Relaxed crystal structures

Sc2ZrO (Cmmm), relaxed in r2SCAN:
{"group": "Cmmm", "cell": {"a": 4.842, "b": 9.11, "c": 3.195}, "sites": [["Sc", "4i", 0, 0.1606, 0], ["Zr", "2c", 0.5, 0, 0.5], ["O", "2d", 0, 0, 0.5]]}

RbScO2 (I-42d), relaxed in r2SCAN:
{"group": "I-42d", "cell": {"a": 5.98, "c": 8.508}, "sites": [["Sc", "4a", 0, 0, 0], ["Rb", "4b", 0, 0, 0.5], ["O", "8d", 0.1245, 0.25, 0.125]]}

RbScO2 (Pna21), relaxed in r2SCAN:
{"group": "Pna2_1", "cell": {"a": 6.138, "b": 8.387, "c": 6.027}, "sites": [["Sc", "4a", 0.0478, 0.1255, 0], ["Rb", "4a", 0.4528, 0.1226, 0.4845], ["O", "4a", 0.0216, 0.063, 0.3152], ["O", "4a", 0.3538, 0.1894, 0.9452]]}

RbScO2 (P212121), relaxed in r2SCAN:
{"group": "P2_12_12_1", "cell": {"a": 5.981, "b": 5.983, "c": 8.421}, "sites": [["Rb", "4a", 0.0301, 0.237, 0.3764], ["Sc", "4a", 0.01, 0.725, 0.6248], ["O", "4a", 0.1173, 0.4461, 0.7256], ["O", "4a", 0.2193, 0.1357, 0.0322]]}

CsScO2 (I-42d), relaxed in r2SCAN:
{"group": "I-42d", "cell": {"a": 6.153, "c": 8.747}, "sites": [["Sc", "4a", 0, 0, 0], ["Cs", "4b", 0, 0, 0.5], ["O", "8d", 0.0975, 0.25, 0.125]]}

Cu3Sc4O8 (R-3m), relaxed in r2SCAN:
{"group": "R-3m", "cell": {"a": 6.397, "c": 17.211}, "sites": [["Cu", "9e", 0.5, 0, 0], ["Sc", "3b", 0, 0, 0.5], ["Sc", "9d", 0.5, 0, 0.5], ["O", "6c", 0, 0, 0.1141], ["O", "18h", 0.4965, 0.5035, 0.1044]]}

Eu3Sc4O9 (R3), relaxed in r2SCAN:
{"group": "R3", "cell": {"a": 5.64, "c": 23.568}, "sites": [["Eu", "3a", 0, 0, 0.995], ["Eu", "3a", 0, 0, 0.4254], ["Eu", "3a", 0, 0, 0.592], ["Sc", "3a", 0, 0, 0.1658], ["Sc", "3a", 0, 0, 0.8515], ["Sc", "3a", 0, 0, 0.2916], ["Sc", "3a", 0, 0, 0.7275], ["O", "9b", 0.5719, 0.0016, 0.0095], ["O", "9b", 0.9036, 0.2511, 0.1209], ["O", "9b", 0.2306, 0.8916, 0.9022]]}

CaSc2O4 (Fd-3m), relaxed in PBEsol:
{"group": "Fd-3m", "origin": 2, "cell": {"a": 9.021}, "sites": [["Ca", "8a", 0.125, 0.125, 0.125], ["Sc", "16d", 0.5, 0.5, 0.5], ["O", "32e", 0.2661, 0.2661, 0.2661]]}

MgSc2O4 (Fd-3m), relaxed in PBEsol:
{"group": "Fd-3m", "origin": 2, "cell": {"a": 8.721}, "sites": [["Mg", "8a", 0.125, 0.125, 0.125], ["Sc", "16d", 0.5, 0.5, 0.5], ["O", "32e", 0.2591, 0.2591, 0.2591]]}

SrSc2O4 (Fd-3m), relaxed in PBEsol:
{"group": "Fd-3m", "origin": 2, "cell": {"a": 9.204}, "sites": [["Sr", "8a", 0.125, 0.125, 0.125], ["Sc", "16d", 0.5, 0.5, 0.5], ["O", "32e", 0.27, 0.27, 0.27]]}

CaSc2O4 (Cmcm), relaxed in r2SCAN:
{"group": "Cmcm", "cell": {"a": 3.111, "b": 10.277, "c": 10.363}, "sites": [["Ca", "4c", 0, 0.3879, 0.25], ["Sc", "8f", 0, 0.1337, 0.0724], ["O", "4c", 0, 0.0495, 0.25], ["O", "8f", 0, 0.2343, 0.61], ["O", "4b", 0, 0.5, 0]]}
